Relaxed point defects in LaBiO3 (R3c)

Each is one defect in a periodic cell, named by the atoms that it adds and removes. Nearby atoms may have rearranged, and its site needn't be the most stable one. Unless it was free, the lattice is the bulk crystal's, which may come from another functional.

One interstitial H atom (Bi12HLa12O36, charge +1), loosely relaxed in r2SCAN:
61
Lattice="-3.1715 1.8311 -9.8322 -6.343 -7.3243 -4.9161 -9.5145 5.4932 0" pbc="T T T"
Bi -12.626 -3.62 -14.013
O -9.931 -3.763 -13.311
O -17.327 -0.229 -13.089
O -13.534 -1.506 -12.973
La -9.477 -1.628 -12.213
Bi -12.735 -0.023 -11.461
O -15.142 -0.336 -10.572
O -8.639 -3.244 -10.451
O -14.367 3.612 -10.487
O -11.832 4.982 -10.504
O -11.208 -1.884 -10.434
O -8.696 -0.314 -10.35
O -11.861 2.123 -10.416
La -6.363 -3.633 -9.914
La -9.531 1.833 -9.822
Bi -15.875 -1.783 -9.073
Bi -12.714 3.558 -8.999
Bi -9.519 -1.872 -8.949
O -7.245 -5.058 -8.061
O -4.112 0.532 -8.136
O -11.045 -3.722 -8.04
O -13.602 -2.19 -7.961
O -7.129 -2.148 -8.026
O -14.172 1.738 -8.038
O -7.865 1.828 -7.96
O -10.379 3.263 -7.982
O -10.409 0.366 -7.943
La -9.512 -5.49 -7.493
La -9.465 5.404 -7.501
La -12.698 -0.027 -7.382
La -6.365 0.042 -7.44
Bi -3.027 1.718 -6.66
Bi -6.372 -3.644 -6.589
Bi -9.529 1.801 -6.508
O -8.764 -3.965 -5.643
O -5.423 -1.411 -5.596
O -8.03 -0.034 -5.556
O -5.519 1.502 -5.573
O -8.666 4.085 -5.568
O -11.332 5.515 -5.636
O -11.838 -1.458 -5.521
O -14.456 -0.088 -5.489
O -11.954 1.43 -5.504
La -9.528 -1.805 -4.959
La -6.364 3.649 -4.969
La -12.704 3.626 -4.938
H -6.039 -5.4 -4.15
Bi -12.717 -0.063 -4.061
Bi -6.317 0.033 -4.124
O -7.87 -1.82 -3.068
O -10.377 -0.376 -3.084
O -3.966 -0.347 -3.095
O -7.227 2.196 -3.113
O -10.952 3.648 -3.059
O -4.043 -3.223 -3.048
La -9.524 1.785 -2.518
Bi -3.13 -1.789 -1.617
Bi -6.354 3.621 -1.645
O -2.224 0.432 -0.744
O -4.828 1.779 -0.59
La -9.497 5.277 -0.276

One interstitial H atom (Bi12HLa12O36, charge -1), loosely relaxed in r2SCAN:
61
Lattice="-3.1715 1.8311 -9.8322 -6.343 -7.3243 -4.9161 -9.5145 5.4932 0" pbc="T T T"
La -9.483 -5.469 -14.694
Bi -12.573 -3.624 -13.881
O -17.122 -0.012 -13.156
O -10.41 -3.824 -13.101
O -13.443 -1.354 -12.928
La -15.782 -1.799 -12.467
La -9.485 -1.832 -12.298
Bi -12.611 0.111 -11.488
Bi -6.364 -0.078 -11.324
O -11.691 2.281 -10.581
O -11.184 -1.804 -10.47
O -15.051 -0.308 -10.535
O -14.317 3.484 -10.505
O -11.934 5.151 -10.481
O -8.722 -3.312 -10.386
O -8.626 -0.442 -10.372
La -12.686 -3.591 -9.97
La -9.398 1.825 -10.021
La -6.39 -3.67 -9.915
Bi -15.807 -1.803 -9.115
Bi -12.613 3.615 -9.057
Bi -9.539 -1.866 -8.958
O -10.249 3.357 -8.154
O -11.032 -3.785 -8.094
O -13.5 -2.112 -8.125
O -10.452 0.475 -8.126
O -14.235 1.715 -8.099
O -7.859 1.729 -8.129
O -7.266 -5.145 -8.014
O -7.159 -2.209 -8.029
O -4.021 0.317 -7.97
La -12.685 0.036 -7.483
La -6.375 -0.007 -7.514
Bi -9.565 1.876 -6.685
Bi -6.353 -3.725 -6.598
Bi -3.263 1.639 -6.35
O -5.622 1.616 -5.836
O -11.151 5.409 -5.756
O -11.699 -1.373 -5.654
O -11.934 1.623 -5.671
O -8.598 4.094 -5.66
O -8.712 -4.003 -5.572
O -14.358 -0.055 -5.621
O -8.01 -0.071 -5.639
O -5.432 -1.387 -5.546
La -9.469 -1.813 -4.989
La -3.184 -1.79 -4.85
H -3.661 0.769 -4.604
Bi -12.68 -0.046 -4.161
Bi -6.352 0.054 -4.184
O -10.243 -0.302 -3.158
O -7.291 2.314 -3.179
O -7.693 -1.741 -3.078
O -11.066 3.711 -3.055
O -4.006 -3.341 -2.985
O -4.265 -0.481 -2.694
La -9.551 1.897 -2.543
La -3.236 1.733 -2.441
Bi -6.345 3.657 -1.716
O -4.928 1.908 -0.687
O -2.31 0.376 -0.571

One interstitial H atom (Bi12HLa12O36, charge -3), loosely relaxed in r2SCAN:
61
Lattice="-3.1715 1.8311 -9.8322 -6.343 -7.3243 -4.9161 -9.5145 5.4932 0" pbc="T T T"
O -13.667 -1.437 -13.13
O -17.344 0.015 -12.857
O -10.35 -3.975 -12.831
La -15.853 -1.796 -12.366
La -9.524 -1.834 -12.362
Bi -12.608 0.034 -11.605
Bi -6.325 -0.224 -11.543
O -14.919 3.107 -11.451
Bi -9.482 -5.454 -11.43
O -11.447 1.874 -10.968
O -11.207 -1.853 -10.567
O -8.628 -3.278 -10.466
O -8.679 -0.394 -10.497
O -15.149 -0.345 -10.494
La -12.616 -3.692 -9.958
La -15.86 1.799 -9.833
La -9.464 1.778 -9.821
Bi -9.559 -1.925 -9.009
Bi -6.383 3.64 -8.999
H -5.347 -1.477 -8.938
Bi -13.057 3.718 -8.449
O -10.84 -3.796 -8.222
O -13.273 -2.104 -8.152
O -14.236 1.623 -8.073
O -4.031 0.54 -8.027
O -10.167 3.334 -8.014
O -7.229 -5.251 -7.906
O -7.397 -2.286 -7.868
O -10.389 0.441 -7.928
O -7.749 1.757 -7.926
La -6.366 -0.066 -7.356
La -12.665 0.022 -7.302
Bi -12.757 -3.572 -6.634
Bi -6.436 -3.754 -6.48
Bi -9.482 1.899 -6.498
O -8.685 -4.083 -5.576
O -11.838 -1.419 -5.552
O -8.057 -0.041 -5.553
O -8.538 4.111 -5.632
O -5.583 -1.442 -5.474
O -14.385 0.033 -5.509
O -5.546 1.408 -5.523
O -11.834 1.522 -5.489
O -11.192 5.446 -5.509
La -9.547 -1.864 -5.113
La -3.236 -1.784 -5.01
La -6.325 -7.227 -4.947
Bi -9.489 5.429 -4.113
Bi -6.447 0.008 -4.039
Bi -12.497 0.142 -3.915
O -4.172 -3.218 -3.273
O -7.871 -2.04 -3.28
O -10.203 -0.347 -3.327
O -7.256 2.312 -3.213
O -4.008 -0.408 -3.092
O -10.973 3.6 -3.148
La -3.195 1.706 -2.5
La -9.48 1.819 -2.166
O -8.508 3.76 -1.027
O -4.828 1.703 -0.654
O -2.282 0.38 -0.579

One interstitial H atom (Bi12HLa12O36, charge -2, atomic moments summing to 0.7 μB), loosely relaxed in r2SCAN:
61
Lattice="-3.1715 1.8311 -9.8322 -6.343 -7.3243 -4.9161 -9.5145 5.4932 0" pbc="T T T"
O -13.659 -1.444 -13.105
O -10.338 -4.026 -12.836
O -17.33 0.023 -12.847
La -15.844 -1.799 -12.359
La -9.549 -1.851 -12.346
Bi -12.645 0.036 -11.582
O -14.918 3.125 -11.459
Bi -9.464 -5.467 -11.398
O -11.658 1.955 -10.765
O -11.22 -1.848 -10.518
O -8.694 -0.382 -10.497
O -15.104 -0.329 -10.457
O -8.63 -3.276 -10.449
La -12.633 -3.673 -9.903
La -9.521 1.786 -9.859
La -6.342 -3.669 -9.814
H -5.268 -1.365 -9.117
Bi -9.547 -1.893 -8.998
Bi -6.383 3.627 -8.991
Bi -12.924 3.727 -8.597
O -10.892 -3.755 -8.117
O -13.392 -2.153 -8.052
O -7.793 1.748 -7.99
O -14.163 1.796 -8.006
O -10.214 3.324 -8.002
O -7.198 -5.203 -7.898
O -7.338 -2.256 -7.889
O -10.399 0.421 -7.946
O -3.962 0.421 -7.949
La -6.364 -0.043 -7.425
La -12.683 0.008 -7.325
Bi -6.422 -3.724 -6.459
Bi -9.479 1.862 -6.525
O -11.847 -1.429 -5.562
O -5.487 -1.406 -5.59
O -8.03 -0.078 -5.591
O -5.57 1.458 -5.567
O -8.55 4.107 -5.608
O -8.671 -4.077 -5.55
O -14.4 0.01 -5.539
O -11.844 1.513 -5.519
O -11.172 5.456 -5.538
La -9.555 -1.873 -5.093
La -12.705 3.71 -5.028
La -6.31 -7.256 -4.931
Bi -6.376 -0.01 -4.115
Bi -9.486 5.453 -4.102
Bi -12.54 0.115 -3.963
O -4.201 -3.205 -3.301
O -10.226 -0.361 -3.333
O -7.855 -1.996 -3.23
O -3.967 -0.375 -3.15
O -7.227 2.261 -3.169
O -10.979 3.583 -3.191
La -3.182 1.735 -2.475
La -9.494 1.789 -2.355
Bi -3.162 -2.05 -1.749
Bi -6.438 3.684 -1.651
O -8.596 3.543 -0.833
O -2.271 0.362 -0.559
O -4.834 1.703 -0.647

One interstitial H atom (Bi12HLa12O36, atomic moments summing to 0.7 μB), loosely relaxed in r2SCAN:
61
Lattice="-3.1715 1.8311 -9.8322 -6.343 -7.3243 -4.9161 -9.5145 5.4932 0" pbc="T T T"
Bi -12.584 -3.588 -14.068
O -9.935 -3.371 -13.764
O -13.574 -1.492 -12.957
O -17.437 -0.115 -12.95
La -9.474 -1.668 -12.187
Bi -12.752 -0.05 -11.449
Bi -6.279 0.01 -11.428
O -15.114 -0.371 -10.526
O -14.371 3.584 -10.462
O -11.838 5.008 -10.455
O -8.667 -3.247 -10.421
O -11.208 -1.839 -10.403
O -11.85 2.131 -10.383
O -8.657 -0.314 -10.29
La -15.897 1.805 -9.946
La -9.514 1.836 -9.793
Bi -12.739 3.562 -8.969
Bi -9.52 -1.85 -8.914
O -7.264 -5.067 -8.104
O -11.02 -3.784 -8.069
O -4.18 0.488 -8.097
O -14.19 1.737 -8.07
O -13.457 -2.223 -7.996
O -7.147 -2.155 -8.049
O -10.35 3.283 -7.974
O -10.382 0.376 -7.923
O -7.848 1.846 -7.928
La -12.689 -0.03 -7.422
La -6.402 0.029 -7.418
La -9.562 5.473 -7.439
Bi -6.406 -3.651 -6.631
Bi -9.523 1.849 -6.486
Bi -3.301 1.868 -6.529
O -8.842 -3.927 -5.74
O -5.478 -1.457 -5.566
O -14.362 -0.131 -5.608
O -8.581 4.053 -5.551
O -11.812 -1.459 -5.531
O -8.047 -0.037 -5.518
O -11.945 1.445 -5.521
O -5.557 1.446 -5.521
O -11.146 5.27 -5.542
La -6.329 3.646 -4.982
La -3.198 -1.869 -4.928
La -9.544 -1.801 -4.941
H -5.976 -5.151 -4.556
Bi -12.714 -0.052 -4.087
Bi -6.349 -0.027 -4.082
Bi -9.507 5.453 -4.119
O -7.878 -1.844 -3.053
O -10.395 -0.368 -3.058
O -3.977 -0.405 -3.082
O -7.226 2.175 -3.086
O -4.024 -3.272 -3.01
O -10.944 3.592 -3.037
La -3.166 1.784 -2.626
La -9.505 1.772 -2.475
Bi -6.309 3.602 -1.662
O -2.203 0.421 -0.754
O -4.807 1.73 -0.628
La -9.48 5.308 -0.129

One interstitial Zn atom (Bi12La12O36Zn, charge +2), loosely relaxed in r2SCAN:
61
Lattice="-3.1715 1.8311 -9.8322 -6.343 -7.3243 -4.9161 -9.5145 5.4932 0" pbc="T T T"
Bi -12.632 -3.601 -14.031
O -13.464 -1.574 -12.966
O -10.193 -3.996 -12.936
O -17.204 -0.068 -12.903
La -9.392 -1.85 -12.37
Bi -9.388 -5.482 -11.477
Bi -12.587 -0.142 -11.483
O -8.206 -3.07 -10.577
O -11.163 -1.96 -10.482
O -14.839 -0.747 -10.519
O -12.064 5.095 -10.523
O -11.914 2.215 -10.442
O -14.674 3.584 -10.435
O -8.587 -0.319 -10.346
La -15.635 1.335 -10.083
Zn -7.081 -1.527 -9.927
La -9.551 1.858 -9.83
Bi -12.808 3.64 -9.029
Bi -9.735 -1.771 -8.886
O -7.264 -4.978 -8.183
O -10.482 0.212 -8.106
O -14.2 1.704 -8.139
O -11.106 -3.576 -7.963
O -13.637 -2.269 -7.954
O -7.12 -1.918 -7.994
O -7.932 1.876 -7.96
O -10.478 3.244 -8.005
O -3.996 0.458 -7.919
La -9.51 -5.334 -7.516
La -9.477 5.37 -7.489
La -12.783 -0.069 -7.426
La -6.321 0.224 -7.295
Bi -6.384 -3.573 -6.697
Bi -9.607 1.802 -6.499
O -11.961 1.458 -5.678
O -11.15 5.416 -5.694
O -8.719 -3.924 -5.641
O -5.502 -1.38 -5.618
O -14.406 -0.024 -5.557
O -11.838 -1.438 -5.509
O -8.752 3.785 -5.498
O -8.038 0.079 -5.394
O -5.501 1.538 -5.442
La -12.737 3.657 -5.237
La -15.826 -1.806 -4.955
La -9.522 -1.778 -4.941
La -6.414 3.621 -4.923
Bi -12.717 0.04 -4.128
Bi -9.596 5.263 -4.105
Bi -6.288 -0.022 -4.036
O -3.748 -0.149 -3.398
O -4.115 -3.005 -3.298
O -10.932 3.479 -3.33
O -7.771 -1.916 -3.11
O -10.38 -0.462 -3.011
O -7.214 2.148 -3.022
La -9.495 1.705 -2.529
Bi -3.023 -1.557 -1.964
Bi -6.433 3.638 -1.583
O -2.159 0.479 -0.85
O -4.849 1.766 -0.652

One interstitial Zn atom (Bi12La12O36Zn), loosely relaxed in r2SCAN:
61
Lattice="-3.1715 1.8311 -9.8322 -6.343 -7.3243 -4.9161 -9.5145 5.4932 0" pbc="T T T"
O -10.403 -3.938 -12.863
O -13.468 -1.483 -12.76
O -17.191 0.187 -12.62
La -9.563 -1.793 -12.348
La -15.778 -1.868 -12.219
Bi -9.563 -5.434 -11.419
Bi -12.679 0.022 -11.435
O -14.762 3.208 -10.897
O -8.814 -3.251 -10.5
O -8.69 -0.376 -10.488
O -11.5 2.682 -10.515
O -14.951 -0.569 -10.419
O -11.243 -1.741 -10.338
La -16.143 1.436 -10.208
La -9.449 1.819 -9.815
Bi -9.53 -1.786 -9.003
Zn -14.23 3.229 -8.993
Bi -6.371 3.668 -8.977
Bi -11.949 4.319 -9.024
O -6.679 -2.139 -8.321
O -14.336 1.411 -8.243
O -7.472 -5.051 -8.104
O -13.538 -2.182 -8.059
O -4.011 0.586 -8.053
O -11.083 -3.666 -7.975
O -10.375 0.311 -8.022
O -7.82 1.754 -7.957
O -10.214 3.185 -7.809
La -12.676 -0.058 -7.482
La -6.3 0.06 -7.427
Bi -6.393 -3.716 -6.744
Bi -9.517 1.688 -6.452
O -11.899 1.475 -5.684
O -11.867 -1.503 -5.563
O -5.43 -1.426 -5.619
O -7.994 -0.257 -5.648
O -14.409 0.032 -5.591
O -11.187 5.451 -5.552
O -8.724 -4.022 -5.521
O -5.564 1.486 -5.547
O -8.7 3.922 -5.43
La -12.692 3.661 -5.069
La -6.46 -7.113 -4.979
La -9.551 -1.883 -4.956
La -6.365 3.668 -4.977
Bi -6.334 -0.054 -4.125
Bi -12.679 0.031 -4.145
Bi -9.561 5.319 -4.001
O -11.075 3.479 -3.286
O -4.155 -3.269 -3.203
O -10.333 -0.437 -3.164
O -7.262 2.239 -3.209
O -7.85 -1.87 -3.07
O -4.03 -0.388 -3.123
La -9.561 1.758 -2.534
La -3.328 1.791 -2.477
Bi -3.17 -2.016 -1.729
Bi -6.477 3.658 -1.683
O -9.134 3.658 -1.092
O -2.355 0.436 -0.627
O -4.918 1.845 -0.57

One interstitial Zn atom (Bi12La12O36Zn, charge -2), loosely relaxed in r2SCAN:
61
Lattice="-3.1715 1.8311 -9.8322 -6.343 -7.3243 -4.9161 -9.5145 5.4932 0" pbc="T T T"
Bi -12.645 -3.43 -13.958
O -13.505 -1.436 -12.988
O -10.352 -4.071 -12.782
O -17.319 0.061 -12.845
La -15.82 -1.768 -12.416
La -9.48 -1.845 -12.287
Bi -12.616 0.018 -11.515
Bi -9.463 -5.488 -11.293
O -14.23 3.139 -10.741
O -12.035 5.1 -10.558
O -8.632 -3.202 -10.463
O -15.008 -0.399 -10.52
O -11.607 2.155 -10.496
O -11.264 -1.878 -10.418
O -8.83 -0.398 -10.365
Bi -6.521 0.669 -10.403
La -15.883 1.741 -9.964
La -9.424 1.851 -9.658
La -12.664 7.238 -9.7
Bi -12.766 3.503 -9.229
Bi -9.519 -1.879 -8.942
O -7.434 -5.023 -8.153
O -13.514 -2.256 -8.12
O -14.26 1.706 -8.086
O -11.027 -3.823 -8.048
O -7.21 -2.122 -7.986
O -10.321 0.387 -7.899
O -10.502 3.361 -7.81
O -7.897 2.024 -7.674
La -12.693 -0.084 -7.571
O -3.899 0.194 -7.634
La -6.398 0.079 -7.248
Bi -12.677 -3.657 -6.612
Bi -6.481 -3.709 -6.63
Bi -9.621 1.925 -6.376
O -12.116 1.481 -5.861
O -11.766 -1.48 -5.753
O -11.074 5.524 -5.761
La -12.73 3.808 -5.731
O -8.748 -3.849 -5.619
O -5.594 -1.514 -5.627
O -14.409 -0.236 -5.648
O -8.602 4.085 -5.634
O -5.486 1.467 -5.487
O -7.972 0.052 -5.373
La -9.519 -1.699 -5.043
La -6.345 3.615 -5.036
Bi -12.794 0.166 -4.257
Bi -9.586 5.363 -4.176
Bi -6.189 -0.075 -4.035
O -3.687 -0.277 -3.904
O -10.824 3.326 -3.854
O -4.234 -3.395 -3.524
O -10.218 -0.384 -3.199
O -7.771 -1.937 -3.112
O -7.196 2.169 -3.143
Zn -3.012 -1.984 -2.899
La -9.483 1.783 -2.676
La -3.247 1.666 -2.565
O -1.973 0.744 -0.744
O -4.888 1.966 -0.524

One interstitial Zn atom (Bi12La12O36Zn, charge -1, atomic moments summing to 0.7 μB), loosely relaxed in r2SCAN:
61
Lattice="-3.1715 1.8311 -9.8322 -6.343 -7.3243 -4.9161 -9.5145 5.4932 0" pbc="T T T"
La -18.961 -0.035 -14.674
Bi -12.649 -3.497 -13.945
O -13.527 -1.453 -13.008
O -17.326 0.06 -12.878
O -10.345 -4.047 -12.848
La -15.83 -1.763 -12.412
La -9.469 -1.84 -12.338
Bi -12.631 -0.011 -11.51
Bi -9.466 -5.476 -11.349
O -14.296 3.308 -10.685
O -12.025 5.133 -10.556
O -8.592 -3.189 -10.498
O -15.022 -0.41 -10.503
O -11.684 2.155 -10.488
O -11.24 -1.891 -10.431
O -8.797 -0.372 -10.433
Bi -6.463 0.402 -10.319
La -15.858 1.741 -9.946
La -9.475 1.846 -9.701
Bi -12.764 3.556 -9.185
Bi -9.509 -1.868 -8.977
O -7.369 -5.025 -8.119
O -13.514 -2.27 -8.073
O -14.231 1.749 -8.078
O -11 -3.773 -8.028
O -7.197 -2.107 -7.981
O -10.322 0.391 -7.951
O -10.458 3.369 -7.889
O -3.952 0.235 -7.685
O -7.887 2.004 -7.741
La -12.685 -0.074 -7.588
La -6.425 0.103 -7.186
Bi -12.655 -3.651 -6.595
Bi -6.44 -3.673 -6.619
Bi -9.63 1.939 -6.416
O -12.078 1.501 -5.894
O -11.117 5.512 -5.755
O -11.745 -1.437 -5.742
O -14.39 -0.196 -5.677
La -12.773 3.8 -5.691
O -8.728 -3.923 -5.606
O -5.618 -1.469 -5.574
O -8.605 4.075 -5.634
O -5.486 1.478 -5.427
O -8 0.091 -5.312
La -9.506 -1.73 -5.022
La -6.346 3.629 -5.006
Bi -12.76 0.186 -4.285
Bi -9.607 5.342 -4.181
Bi -6.207 -0.04 -3.96
O -3.713 -0.273 -3.794
O -10.849 3.313 -3.842
O -4.243 -3.351 -3.628
O -10.25 -0.396 -3.159
O -7.792 -1.947 -3.11
O -7.183 2.18 -3.095
Zn -3.034 -1.987 -2.893
La -9.484 1.772 -2.656
La -3.202 1.722 -2.582
O -2.096 0.557 -0.708
O -4.817 1.767 -0.621

One interstitial Zn atom (Bi12La12O36Zn, charge +1, atomic moments summing to 0.8 μB), loosely relaxed in r2SCAN:
61
Lattice="-3.1715 1.8311 -9.8322 -6.343 -7.3243 -4.9161 -9.5145 5.4932 0" pbc="T T T"
O -10.394 -4.001 -12.897
O -13.465 -1.456 -12.782
O -17.215 0.106 -12.693
La -9.57 -1.833 -12.363
La -15.757 -1.825 -12.221
Bi -6.375 -0.162 -11.526
Bi -12.651 0.028 -11.429
O -14.736 3.28 -10.84
O -8.828 -3.314 -10.494
O -8.687 -0.416 -10.519
O -11.572 2.565 -10.485
O -11.241 -1.765 -10.382
O -14.957 -0.546 -10.402
La -16.154 1.433 -10.199
La -9.411 1.779 -9.895
Bi -9.548 -1.814 -9.016
Zn -14.406 3.315 -8.955
Bi -6.371 3.669 -9.025
Bi -11.97 4.137 -9.011
O -6.765 -2.113 -8.263
O -14.275 1.548 -8.166
O -7.401 -5.054 -8.112
O -10.388 0.351 -8.072
O -4.057 0.461 -8.071
O -11.051 -3.665 -8.013
O -13.523 -2.183 -8.048
O -7.829 1.765 -8.016
O -10.143 3.263 -7.942
La -12.682 -0.043 -7.498
La -6.36 0.097 -7.361
Bi -6.4 -3.717 -6.683
Bi -9.531 1.718 -6.512
Bi -3.242 1.825 -6.534
O -11.91 1.505 -5.683
O -8.723 -3.998 -5.558
O -11.831 -1.456 -5.584
O -5.486 -1.436 -5.576
O -8.056 -0.125 -5.589
O -14.42 0.02 -5.592
O -5.548 1.494 -5.531
O -8.704 3.929 -5.451
O -11.194 5.443 -5.537
La -6.447 -7.158 -4.98
La -3.211 -1.824 -5.017
La -6.371 3.671 -4.974
La -9.544 -1.856 -4.94
Bi -12.684 0.038 -4.163
Bi -6.346 -0.037 -4.077
Bi -9.563 5.315 -4.004
O -4.147 -3.278 -3.18
O -7.253 2.242 -3.166
O -11.06 3.504 -3.222
O -7.82 -1.851 -3.063
O -10.329 -0.407 -3.134
O -4.052 -0.39 -3.106
La -9.554 1.767 -2.554
La -3.289 1.794 -2.523
Bi -6.415 3.672 -1.682
O -8.946 3.574 -0.961
O -2.323 0.447 -0.664
O -4.888 1.807 -0.641

One interstitial N atom (Bi12La12NO36, charge -3), loosely relaxed in r2SCAN:
61
Lattice="-3.1715 1.8311 -9.8322 -6.343 -7.3243 -4.9161 -9.5145 5.4932 0" pbc="T T T"
O -13.692 -1.265 -13.019
O -10.444 -4.015 -12.848
O -17.4 0.033 -12.837
La -15.914 -1.751 -12.369
La -9.693 -1.787 -12.378
Bi -12.789 0.085 -11.517
Bi -9.524 -5.413 -11.437
O -8.585 -3.152 -10.637
O -11.358 -1.855 -10.577
O -8.831 -0.326 -10.568
O -15.064 -0.195 -10.573
O -11.877 2.206 -10.343
O -14.304 3.79 -10.123
O -11.636 5.045 -10.143
La -9.542 1.846 -9.925
La -6.361 -3.542 -9.799
Bi -9.47 -1.782 -9.079
Bi -15.85 -1.662 -9.003
Bi -6.414 3.689 -8.918
Bi -12.586 3.643 -8.771
O -7.326 -5.185 -8.263
O -13.421 -2.282 -8.166
O -7.362 -2.016 -8.225
O -10.985 -3.945 -8.125
O -10.329 0.419 -8.091
O -7.83 1.755 -8.066
O -10.212 3.327 -8.055
O -14.19 1.757 -8.001
O -3.984 0.37 -7.914
La -12.637 -0.115 -7.545
La -6.301 -0.045 -7.544
Bi -12.549 -3.634 -6.629
Bi -9.469 1.888 -6.582
Bi -6.098 -3.844 -6.334
O -14.622 -0.324 -6.104
O -11.627 -1.662 -5.967
O -5.484 -1.429 -5.783
O -11.979 1.465 -5.848
O -8.575 4.07 -5.752
O -5.637 1.486 -5.672
O -8.031 -0.039 -5.632
O -11.165 5.36 -5.525
O -8.713 -4.017 -5.448
La -6.382 3.662 -5.076
La -9.513 -1.806 -5.022
La -3.306 -1.795 -5.019
O -4.961 -3.688 -4.333
Bi -6.457 0.123 -4.176
Bi -12.64 0.482 -4.024
O -7.357 2.068 -3.255
O -7.889 -1.779 -3.136
O -3.802 -0.408 -3.118
O -10.3 -0.202 -3.147
N -11.938 2.314 -3.14
La -3.095 1.775 -2.426
La -9.559 1.974 -2.29
O -10.408 4.381 -2.163
Bi -2.914 -1.774 -1.567
O -4.873 1.799 -0.623
O -2.357 0.454 -0.433
La -9.506 5.371 -0.062

One interstitial N atom (Bi12La12NO36, charge -1), loosely relaxed in r2SCAN:
61
Lattice="-3.1715 1.8311 -9.8322 -6.343 -7.3243 -4.9161 -9.5145 5.4932 0" pbc="T T T"
O -10.35 -4.044 -12.922
O -13.622 -1.394 -12.945
O -17.367 -0.016 -12.89
La -9.546 -1.859 -12.334
La -15.865 -1.798 -12.332
Bi -12.709 0.023 -11.535
O -14.849 3.2 -11.249
O -11.249 -1.892 -10.46
O -8.764 -0.375 -10.487
O -8.66 -3.301 -10.404
O -15.04 -0.326 -10.42
O -11.904 2.256 -10.396
O -11.708 5.172 -10.367
N -14.518 4.069 -10.095
La -9.572 1.807 -9.893
La -6.382 -3.676 -9.676
Bi -9.582 -1.857 -9.003
Bi -6.397 3.579 -9.004
Bi -12.64 3.726 -8.883
O -7.827 1.645 -8.101
O -10.96 -3.732 -8.045
O -13.485 -2.199 -7.963
O -10.444 0.422 -8.01
O -4.012 0.375 -7.998
O -10.147 3.317 -8.025
O -7.161 -5.218 -7.82
O -7.301 -2.31 -7.833
O -14.184 1.799 -7.84
La -6.337 -0.132 -7.566
La -9.489 -5.501 -7.406
La -12.705 -0.008 -7.373
Bi -9.44 1.784 -6.579
Bi -3.185 1.83 -6.532
Bi -6.345 -3.706 -6.391
O -5.425 -1.404 -5.676
O -8.017 -0.117 -5.671
O -5.619 1.493 -5.652
O -11.861 1.491 -5.552
O -8.586 4.068 -5.563
O -11.163 5.458 -5.568
O -8.76 -4.078 -5.498
O -11.795 -1.402 -5.53
O -14.359 -0.08 -5.485
La -9.502 -1.845 -5.011
La -12.678 3.678 -5.046
La -6.344 3.645 -4.947
Bi -6.32 -0.006 -4.21
Bi -12.655 0.07 -4.057
Bi -9.491 5.466 -4.09
O -4.225 -3.196 -3.327
O -3.97 -0.243 -3.265
O -10.161 -0.312 -3.204
O -7.826 -1.954 -3.141
O -7.209 2.217 -3.062
O -11.012 3.626 -3.139
La -9.522 1.873 -2.407
Bi -3.246 -1.83 -1.742
Bi -6.325 3.639 -1.609
O -4.87 1.694 -0.669
O -2.336 0.316 -0.598
La -9.521 5.472 -0.03

One interstitial N atom (Bi12La12NO36, charge +1, atomic moments summing to 1.5 μB), loosely relaxed in r2SCAN:
61
Lattice="-3.1715 1.8311 -9.8322 -6.343 -7.3243 -4.9161 -9.5145 5.4932 0" pbc="T T T"
O -10.003 -3.56 -13.506
O -13.594 -1.48 -13.006
O -17.448 -0.133 -13.005
N -10.729 -3.963 -12.531
La -9.413 -1.541 -12.111
Bi -12.774 -0.007 -11.473
Bi -6.241 0.057 -11.417
O -15.187 -0.334 -10.576
O -14.375 3.622 -10.45
O -11.832 5.013 -10.487
O -8.685 -3.246 -10.397
O -11.89 2.104 -10.415
O -11.189 -1.739 -10.338
O -8.605 -0.323 -10.27
La -12.617 -3.656 -9.991
La -6.393 -3.634 -9.906
La -9.585 1.778 -9.818
Bi -6.529 3.725 -9.159
Bi -15.768 -1.843 -9.077
Bi -12.729 3.573 -8.984
Bi -9.514 -1.886 -8.869
O -7.221 -5.108 -8.061
O -11.03 -3.762 -8.124
O -13.552 -2.184 -8.119
O -7.126 -2.196 -7.985
O -4.083 0.43 -8.038
O -14.178 1.741 -8.045
O -7.825 1.854 -7.966
O -10.331 3.28 -8.012
O -10.359 0.388 -7.924
La -12.668 -0.038 -7.461
La -9.528 5.459 -7.513
La -6.383 -0.006 -7.425
Bi -6.346 -3.724 -6.574
Bi -3.065 1.52 -6.459
Bi -9.499 1.854 -6.512
O -8.86 -3.963 -5.7
O -14.365 -0.207 -5.685
O -8.581 4.106 -5.652
O -11.289 5.348 -5.658
O -11.789 -1.475 -5.581
O -8.007 -0.017 -5.551
O -5.462 1.441 -5.554
O -5.447 -1.455 -5.549
O -11.947 1.428 -5.542
La -9.509 -1.802 -4.968
La -12.722 3.564 -4.899
Bi -12.737 -0.082 -4.152
Bi -6.316 0.028 -4.107
O -7.263 2.222 -3.199
O -10.395 -0.361 -3.099
O -3.94 -0.369 -3.088
O -10.923 3.625 -3.052
O -4.002 -3.261 -2.987
O -7.867 -1.821 -3.025
La -3.139 1.812 -2.597
La -9.525 1.781 -2.507
Bi -6.359 3.609 -1.744
O -2.24 0.442 -0.682
O -4.985 1.742 -0.738
La -9.463 5.332 -0.205
